Relaxed structures: P63/mmc V2AlC(0001) on Fm-3m MgO(100)

8 cells of V2AlC(0001) on 7 of MgO(100), with [11-20] along [011]; the film is strained by +3.8% and +2.8% in the plane and −2.1% along its normal. The learned potential PET-MAD placed the film on the substrate, for up to three pairs of terminations. DFT then relaxed up to 6 Å on each side of the interface, with the rest of the substrate held and the rest of the film rigid, and the same atoms of each slab alone.

The interface (16 Al, 16 C, 63 Mg, 63 O and 32 V atoms), relaxed in r2SCAN+rVV10:
190
Lattice="2.9591 0 0 0 20.7135 0 0 0 43.2" pbc="T T F"
Mg 2.956 0 6.628
O 1.477 1.479 6.613
Mg 2.956 2.959 6.628
O 1.477 4.438 6.613
Mg 2.956 5.918 6.628
O 1.477 7.397 6.613
Mg 2.956 8.877 6.628
O 1.477 10.356 6.613
Mg 2.956 11.836 6.628
O 1.477 13.316 6.613
Mg 2.956 14.795 6.628
O 1.477 16.275 6.613
Mg 2.956 17.754 6.628
O 1.477 19.234 6.613
O 2.956 0 8.736
Mg 1.477 1.479 8.717
O 2.956 2.958 8.736
Mg 1.477 4.439 8.717
O 2.956 5.918 8.736
Mg 1.477 7.397 8.717
O 2.956 8.877 8.736
Mg 1.477 10.357 8.717
O 2.956 11.836 8.736
Mg 1.477 13.316 8.717
O 2.956 14.795 8.736
Mg 1.477 16.275 8.717
O 2.956 17.754 8.736
Mg 1.477 19.234 8.717
Mg 2.957 0 10.811
O 1.478 1.479 10.829
Mg 2.957 2.959 10.811
O 1.478 4.438 10.829
Mg 2.957 5.918 10.811
O 1.478 7.397 10.829
Mg 2.957 8.877 10.811
O 1.478 10.356 10.829
Mg 2.957 11.836 10.811
O 1.478 13.315 10.829
Mg 2.957 14.795 10.811
O 1.478 16.274 10.829
Mg 2.957 17.754 10.811
O 1.478 19.233 10.829
O 0 0 12.911
Mg 1.48 1.48 12.911
O 0 2.959 12.911
Mg 1.48 4.439 12.911
O 0 5.918 12.911
Mg 1.48 7.398 12.911
O 0 8.877 12.911
Mg 1.48 10.357 12.911
O 0 11.836 12.911
Mg 1.48 13.316 12.911
O 0 14.795 12.911
Mg 1.48 16.275 12.911
O 0 17.754 12.911
Mg 1.48 19.234 12.911
Mg 0 0 15.004
O 1.48 1.48 15.004
Mg 0 2.959 15.004
O 1.48 4.439 15.004
Mg 0 5.918 15.004
O 1.48 7.398 15.004
Mg 0 8.877 15.004
O 1.48 10.357 15.004
Mg 0 11.836 15.004
O 1.48 13.316 15.004
Mg 0 14.795 15.004
O 1.48 16.275 15.004
Mg 0 17.754 15.004
O 1.48 19.234 15.004
O 0 0 17.096
Mg 1.48 1.48 17.096
O 0 2.959 17.096
Mg 1.48 4.439 17.096
O 0 5.918 17.096
Mg 1.48 7.398 17.096
O 0 8.877 17.096
Mg 1.48 10.357 17.096
O 0 11.836 17.096
Mg 1.48 13.316 17.096
O 0 14.795 17.096
Mg 1.48 16.275 17.096
O 0 17.754 17.096
Mg 1.48 19.234 17.096
Mg 2.956 0 19.215
O 1.479 1.482 19.213
Mg 0.003 2.964 19.213
O 1.483 4.451 19.203
Mg 0.003 5.928 19.196
O 1.481 7.414 19.19
Mg 0 8.884 19.184
O 1.48 10.363 19.186
Mg 0 11.836 19.18
O 1.48 13.309 19.187
Mg 0.001 14.79 19.185
O 1.479 16.262 19.191
Mg 2.957 17.748 19.199
O 1.476 19.227 19.206
Mg 1.478 1.487 21.334
O 0.008 2.987 21.316
Mg 1.494 4.474 21.309
O 0.007 5.972 21.29
Mg 1.474 7.432 21.288
O 2.957 8.912 21.285
Mg 1.486 10.37 21.276
O 0 11.835 21.283
Mg 1.473 13.301 21.276
O 0.004 14.761 21.285
Mg 1.487 16.243 21.289
O 2.954 17.706 21.292
Mg 1.465 19.209 21.315
O 2.949 20.699 21.323
O 1.466 1.503 23.425
Mg 2.911 3.02 23.424
O 1.56 4.561 23.392
Mg 0.05 5.999 23.392
O 1.398 7.51 23.42
Mg 2.94 8.935 23.381
O 1.558 10.395 23.422
Mg 2.951 11.835 23.379
O 1.401 13.267 23.417
Mg 0.038 14.737 23.378
O 1.564 16.161 23.418
Mg 2.898 17.684 23.39
O 1.408 19.125 23.396
Mg 0.057 20.678 23.437
V 0.833 7.76 25.796
V 2.124 10.458 25.768
V 0.826 13.158 25.768
V 2.137 15.834 25.799
V 2.14 5.136 25.899
V 0.817 18.433 25.922
V 2.154 0.213 26.103
V 0.807 2.62 26.067
C 2.255 8.719 26.792
C 0.7 11.371 26.78
C 2.255 14.021 26.796
C 0.711 6.102 26.88
C 0.701 16.629 26.859
C 2.243 3.543 27.041
C 2.258 19.181 27
C 0.705 1.01 27.139
V 0.738 9.614 27.905
V 2.218 12.239 27.9
V 0.738 14.853 27.929
V 2.22 7.025 27.962
V 2.217 17.423 28.01
V 0.738 4.471 28.077
V 0.74 19.986 28.126
V 2.213 1.886 28.182
Al 2.217 0.156 30.16
Al 0.738 2.745 30.16
Al 2.217 5.334 30.16
Al 0.738 7.923 30.16
Al 2.217 10.512 30.16
Al 0.738 13.101 30.16
Al 2.217 15.691 30.16
Al 0.738 18.28 30.16
V 2.219 1.877 32.287
V 0.74 4.466 32.287
V 2.219 7.055 32.287
V 0.74 9.645 32.287
V 2.219 12.234 32.287
V 0.74 14.823 32.287
V 2.219 17.412 32.287
V 0.74 20.001 32.287
C 0.74 1.015 33.374
C 2.22 3.604 33.374
C 0.74 6.194 33.374
C 2.22 8.783 33.374
C 0.74 11.372 33.374
C 2.22 13.961 33.374
C 0.74 16.55 33.374
C 2.22 19.139 33.374
V 2.221 0.151 34.458
V 0.741 2.74 34.458
V 2.221 5.329 34.458
V 0.741 7.918 34.458
V 2.221 10.507 34.458
V 0.741 13.097 34.458
V 2.221 15.686 34.458
V 0.741 18.275 34.458
Al 2.225 1.88 36.63
Al 0.746 4.47 36.63
Al 2.225 7.059 36.63
Al 0.746 9.648 36.63
Al 2.225 12.237 36.63
Al 0.746 14.826 36.63
Al 2.225 17.415 36.63
Al 0.746 20.005 36.63

The strained slab of P63/mmc V2AlC(0001) alone (16 Al, 16 C and 32 V atoms), relaxed in r2SCAN+rVV10:
64
Lattice="2.9591 0 0 0 20.7135 0 0 0 24" pbc="T T F"
V 2.22 0.173 6.642
V 0.74 2.762 6.642
V 2.22 5.351 6.642
V 0.74 7.94 6.642
V 2.22 10.529 6.642
V 0.74 13.119 6.642
V 2.22 15.708 6.642
V 0.74 18.297 6.642
C 0.74 1.038 7.629
C 2.22 3.628 7.629
C 0.74 6.217 7.629
C 2.22 8.806 7.629
C 0.74 11.395 7.629
C 2.22 13.984 7.629
C 0.74 16.573 7.629
C 2.22 19.163 7.629
V 2.22 1.904 8.745
V 0.74 4.493 8.745
V 2.22 7.082 8.745
V 0.74 9.672 8.745
V 2.22 12.261 8.745
V 0.74 14.85 8.745
V 2.22 17.439 8.745
V 0.74 20.028 8.745
Al 2.219 0.183 10.879
Al 0.739 2.772 10.879
Al 2.219 5.361 10.879
Al 0.739 7.95 10.879
Al 2.219 10.54 10.879
Al 0.739 13.129 10.879
Al 2.219 15.718 10.879
Al 0.739 18.307 10.879
V 2.221 1.904 13.006
V 0.741 4.493 13.006
V 2.221 7.083 13.006
V 0.741 9.672 13.006
V 2.221 12.261 13.006
V 0.741 14.85 13.006
V 2.221 17.439 13.006
V 0.741 20.029 13.006
C 0.742 1.042 14.094
C 2.222 3.632 14.094
C 0.742 6.221 14.094
C 2.222 8.81 14.094
C 0.742 11.399 14.094
C 2.222 13.988 14.094
C 0.742 16.578 14.094
C 2.222 19.167 14.094
V 2.222 0.178 15.178
V 0.743 2.767 15.178
V 2.222 5.356 15.178
V 0.743 7.945 15.178
V 2.222 10.535 15.178
V 0.743 13.124 15.178
V 2.222 15.713 15.178
V 0.743 18.302 15.178
Al 2.227 1.908 17.35
Al 0.748 4.497 17.35
Al 2.227 7.086 17.35
Al 0.748 9.675 17.35
Al 2.227 12.264 17.35
Al 0.748 14.853 17.35
Al 2.227 17.443 17.35
Al 0.748 20.032 17.35

The interface (16 Al, 16 C, 63 Mg, 63 O and 32 V atoms), relaxed in r2SCAN+rVV10:
190
Lattice="2.9591 0 0 0 20.7135 0 0 0 44.8" pbc="T T F"
Mg 2.956 0 7.298
O 1.477 1.479 7.282
Mg 2.956 2.959 7.298
O 1.477 4.438 7.282
Mg 2.956 5.918 7.298
O 1.477 7.397 7.282
Mg 2.956 8.877 7.298
O 1.477 10.356 7.282
Mg 2.956 11.836 7.298
O 1.477 13.316 7.282
Mg 2.956 14.795 7.298
O 1.477 16.275 7.282
Mg 2.956 17.754 7.298
O 1.477 19.234 7.282
O 2.956 0 9.405
Mg 1.477 1.479 9.386
O 2.956 2.958 9.405
Mg 1.477 4.439 9.386
O 2.956 5.918 9.405
Mg 1.477 7.397 9.386
O 2.956 8.877 9.405
Mg 1.477 10.357 9.386
O 2.956 11.836 9.405
Mg 1.477 13.316 9.386
O 2.956 14.795 9.405
Mg 1.477 16.275 9.386
O 2.956 17.754 9.405
Mg 1.477 19.234 9.386
Mg 2.957 0 11.481
O 1.478 1.479 11.498
Mg 2.957 2.959 11.481
O 1.478 4.438 11.498
Mg 2.957 5.918 11.481
O 1.478 7.397 11.498
Mg 2.957 8.877 11.481
O 1.478 10.356 11.498
Mg 2.957 11.836 11.481
O 1.478 13.315 11.498
Mg 2.957 14.795 11.481
O 1.478 16.274 11.498
Mg 2.957 17.754 11.481
O 1.478 19.233 11.498
O 0 0 13.581
Mg 1.48 1.48 13.581
O 0 2.959 13.581
Mg 1.48 4.439 13.581
O 0 5.918 13.581
Mg 1.48 7.398 13.581
O 0 8.877 13.581
Mg 1.48 10.357 13.581
O 0 11.836 13.581
Mg 1.48 13.316 13.581
O 0 14.795 13.581
Mg 1.48 16.275 13.581
O 0 17.754 13.581
Mg 1.48 19.234 13.581
Mg 0 0 15.673
O 1.48 1.48 15.673
Mg 0 2.959 15.673
O 1.48 4.439 15.673
Mg 0 5.918 15.673
O 1.48 7.398 15.673
Mg 0 8.877 15.673
O 1.48 10.357 15.673
Mg 0 11.836 15.673
O 1.48 13.316 15.673
Mg 0 14.795 15.673
O 1.48 16.275 15.673
Mg 0 17.754 15.673
O 1.48 19.234 15.673
O 0 0 17.766
Mg 1.48 1.48 17.766
O 0 2.959 17.766
Mg 1.48 4.439 17.766
O 0 5.918 17.766
Mg 1.48 7.398 17.766
O 0 8.877 17.766
Mg 1.48 10.357 17.766
O 0 11.836 17.766
Mg 1.48 13.316 17.766
O 0 14.795 17.766
Mg 1.48 16.275 17.766
O 0 17.754 17.766
Mg 1.48 19.234 17.766
O 1.48 1.491 19.841
O 1.48 19.226 19.839
Mg 0 0.004 19.859
Mg 0 2.954 19.869
O 1.48 4.475 19.871
Mg 0 5.915 19.866
O 1.48 7.415 19.868
Mg 0.001 8.878 19.872
O 1.48 10.357 19.901
Mg 0.001 11.84 19.875
O 1.48 13.303 19.872
Mg 0 14.799 19.867
O 1.48 16.239 19.869
Mg 0 17.759 19.864
O 0.001 0.005 21.917
O 0.001 2.979 21.923
Mg 1.48 7.401 21.934
Mg 1.48 13.317 21.947
O 0.001 17.733 21.911
Mg 1.48 19.239 21.939
Mg 1.48 1.482 21.957
Mg 1.48 4.432 21.976
O 0.001 6 22.027
O 0.001 8.842 22.034
Mg 1.48 10.36 22.003
O 0.001 11.875 22.026
O 0.001 14.724 22.038
Mg 1.48 16.284 21.977
O 1.48 1.49 24.014
O 1.48 4.457 23.977
O 1.481 10.366 23.999
O 1.48 16.284 23.997
Mg 0.001 17.785 24.037
O 1.48 19.22 23.973
Mg 0.001 2.949 24.075
Mg 0.001 20.707 24.053
Mg 0.001 5.824 24.185
Mg 0.002 8.955 24.193
Mg 0.002 11.765 24.184
Mg 0.001 14.9 24.197
O 1.482 7.442 24.588
O 1.482 13.247 24.55
Al 1.482 13.225 26.534
Al 1.483 7.611 26.56
Al 0.005 10.158 26.935
Al 1.484 2.571 26.99
Al 0.004 4.923 27.034
Al 0.004 15.589 27.017
Al 1.484 18.294 26.981
Al 0.005 20.656 27.11
V 0.004 6.861 28.931
V 0.004 12.081 28.862
V 1.484 9.435 29.001
V 1.484 14.668 29.043
V 0.005 1.688 29.111
V 1.484 4.261 29.123
V 0.005 17.263 29.075
V 1.484 19.826 29.164
C 1.484 11.198 29.988
C 1.484 6.027 30.084
C 0.005 8.58 30.058
C 0.005 13.764 30.059
C 1.484 16.369 30.138
C 1.484 0.841 30.201
C 0.005 3.42 30.188
C 0.005 18.955 30.205
V 0.005 10.347 31.119
V 1.484 12.887 31.125
V 0.005 5.188 31.21
V 1.484 7.742 31.153
V 0.005 15.481 31.202
V 1.484 2.564 31.259
V 1.484 18.068 31.251
V 0.005 20.686 31.274
Al 0.005 1.686 33.315
Al 1.484 4.275 33.315
Al 0.005 6.864 33.315
Al 1.484 9.453 33.315
Al 0.005 12.042 33.315
Al 1.484 14.632 33.315
Al 0.005 17.221 33.315
Al 1.484 19.81 33.315
V 1.484 2.556 35.457
V 0.005 5.146 35.457
V 1.484 7.735 35.457
V 0.005 10.324 35.457
V 1.484 12.913 35.457
V 0.005 15.502 35.457
V 1.484 18.091 35.457
V 0.005 20.681 35.457
C 1.482 0.829 36.544
C 0.002 3.419 36.544
C 1.482 6.008 36.544
C 0.002 8.597 36.544
C 1.482 11.186 36.544
C 0.002 13.775 36.544
C 1.482 16.365 36.544
C 0.002 18.954 36.544
V 0.001 1.692 37.547
V 1.481 4.281 37.547
V 0.001 6.87 37.547
V 1.481 9.46 37.547
V 0.001 12.049 37.547
V 1.481 14.638 37.547
V 0.001 17.227 37.547
V 1.481 19.816 37.547

The strained slab of P63/mmc V2AlC(0001) alone (16 Al, 16 C and 32 V atoms), relaxed in r2SCAN+rVV10:
64
Lattice="2.9591 0 0 0 20.7135 0 0 0 24" pbc="T T F"
Al 0.012 0.014 6.73
Al 1.491 2.604 6.73
Al 0.012 5.192 6.73
Al 1.491 7.782 6.73
Al 0.012 10.371 6.73
Al 1.491 12.96 6.731
Al 0.012 15.549 6.73
Al 1.491 18.139 6.73
V 0.011 1.728 8.842
V 1.491 4.317 8.842
V 0.011 6.906 8.842
V 1.491 9.495 8.842
V 0.011 12.084 8.842
V 1.491 14.673 8.842
V 0.011 17.263 8.842
V 1.491 19.852 8.842
C 1.491 0.865 9.925
C 0.011 3.454 9.925
C 1.491 6.043 9.925
C 0.011 8.633 9.925
C 1.491 11.222 9.925
C 0.011 13.811 9.925
C 1.491 16.4 9.925
C 0.011 18.989 9.925
V 0.011 0.002 11.008
V 1.491 2.591 11.008
V 0.011 5.181 11.008
V 1.491 7.77 11.008
V 0.011 10.359 11.008
V 1.491 12.948 11.008
V 0.011 15.537 11.008
V 1.491 18.126 11.008
Al 0.011 1.717 13.119
Al 1.491 4.306 13.119
Al 0.011 6.895 13.119
Al 1.491 9.484 13.119
Al 0.011 12.073 13.119
Al 1.491 14.663 13.119
Al 0.011 17.252 13.119
Al 1.491 19.841 13.119
V 0.011 -0.002 15.261
V 1.491 2.587 15.261
V 0.011 5.176 15.261
V 1.491 7.766 15.261
V 0.011 10.355 15.261
V 1.491 12.944 15.261
V 0.011 15.533 15.261
V 1.491 18.122 15.261
C 1.488 0.861 16.348
C 0.009 3.45 16.348
C 1.488 6.039 16.348
C 0.009 8.628 16.348
C 1.488 11.217 16.348
C 0.009 13.806 16.348
C 1.488 16.396 16.348
C 0.009 18.985 16.348
V 0.008 1.723 17.351
V 1.487 4.312 17.351
V 0.008 6.901 17.351
V 1.487 9.491 17.351
V 0.008 12.08 17.351
V 1.487 14.669 17.351
V 0.008 17.258 17.351
V 1.487 19.847 17.351
